RbAlHf2S5O (Amm2)

RbAlHf2S5O was derived from RbAlHf2O6 (P4/mmm; itself a randomly generated crystal) by replacing 83.3% of the O by S in an ordered pattern.

Structure relaxed by PBE in the program VASP. Relaxed separately: the machine-learned potential SevenNet-l3i5+D3(BJ).

Computing times, on virtual CPUs of a shared server
Method | k-points | One run
PBE (VASP) | 4×4×6 | 3.3 min on 1 CPU
SevenNet-l3i5+D3(BJ) | n/a | under 1 s on 1 CPU
One run is the wall time to compute the 10-atom cell from scratch, at fixed geometry with those k-points, plus any analysis of its bands, orbitals and charges, which differs between methods.

The formation energy's elemental references include the S8 molecule.

The crystal is orthorhombic (Amm2). Its primitive cell in extended XYZ format, in Å:
10
Lattice="6.8576 0.3823 0 0.3823 6.8576 0 0 0 4.9537" pbc="T T T"
S 4.033 6.658 2.477
S 5.215 2.028 0
S 2.028 5.215 0
S 6.658 4.033 2.477
S 1.645 1.645 0
O 5.972 5.972 0
Al 0.036 0.036 0
Rb 3.274 3.274 2.477
Hf 6.865 4.094 0
Hf 4.094 6.865 0

Hf has 1 O at 2.08 and 5 S at 2.49 to 2.64 Å; Al has 1 O at 1.84 and 3 S at 2.28 to 2.33 Å.

Property | PBE | SevenNet-l3i5+D3(BJ)
Band gap (eV) | 1.05 | n/a
Formation energy (eV/atom) | −1.507 | −1.637
Volume per atom (Å³) | 23.22 | 22.59
Bulk modulus (GPa) | n/a | 74
Harmonic-mean hole mass (m_e) | 0.88 | n/a

In PBE the gap is indirect; the valence edge is mainly S p; the conduction edge is mainly Hf d. Local-orbital LDA in the program SIESTA disagrees on the band gap, giving 0.65 eV.

At 0 K, SevenNet-l3i5+D3(BJ) finds a vibration that is very soft or unstable.